Relaxed surfaces of Ba2GeTe4 (P21/m)

Miller indices refer to the conventional cell with roughly a = 7.6 Å, b = 7.7 Å, c = 9.8 Å, beta = 108.9°. A slab's termination, or an adsorbate's site, needn't be the most stable one. Unless it was free, the lattice is the bulk crystal's, which may come from another functional.

A (10-1) slab (8 Ba, 4 Ge and 16 Te atoms), relaxed in r2SCAN with the first 14 atoms held:
28
Lattice="7.6986 0 0 0 10.2798 0 0 0 27.1511" pbc="T T F"
Ge 1.925 5.932 10.698
Te 1.925 3.448 11.426
Ba 1.925 10.099 11.48
Te 3.92 7.127 11.801
Te 7.628 7.127 11.801
Te 5.774 0.663 12.113
Ba 5.774 4.153 12.375
Ba 1.925 6.582 14.776
Te 1.925 10.072 15.038
Te 0.07 3.608 15.35
Te 3.779 3.608 15.35
Ba 5.774 0.636 15.671
Te 5.774 7.287 15.725
Ge 5.774 4.803 16.453
Ba 1.925 2.974 8.126
Te 1.925 6.413 8.151
Te 0.096 0.01 8.486
Te 3.754 0.01 8.486
Te 5.774 3.708 8.813
Ba 5.774 7.398 8.881
Ge 5.774 1.194 9.531
Ge 1.925 9.541 17.62
Ba 1.925 3.337 18.27
Te 1.925 7.027 18.338
Te 3.945 0.445 18.665
Te 7.603 0.445 18.665
Te 5.774 4.321 19
Ba 5.774 7.761 19.025

A (011) slab (8 Ba, 4 Ge and 16 Te atoms), relaxed in r2SCAN with the first 12 atoms held:
28
Lattice="7.7516 0 0 3.0062 11.9342 0 0 0 25.5409" pbc="T T F"
Te 7.345 3.535 10.615
Ba 10.002 9.091 10.962
Te 4.637 11.797 11.289
Te 3.114 5.676 11.418
Ba 4.201 2.261 11.69
Te 6.669 8.148 11.758
Te 8.834 11.717 13.783
Ba 8.296 5.669 13.851
Te 1.631 2.255 14.123
Te 3.114 8.068 14.252
Ba 5.502 10.774 14.579
Te 5.152 4.396 14.926
Te 8.755 6.847 8.028
Te 4.632 9.356 8.117
Te 3.16 3.123 8.281
Ba 0.524 0.905 8.368
Ba 5.516 6.087 8.957
Te 8.196 11.557 9.289
Ge 1.622 4.844 9.461
Ge 6.175 10.103 10.048
Ge 9.328 9.762 15.493
Ge 3.123 3.087 16.08
Te 7.307 8.308 16.252
Ba 6.981 1.844 16.584
Ba 4.221 7.026 17.173
Te 1.585 4.808 17.26
Te 3.12 10.509 17.424
Te 3.742 1.084 17.512
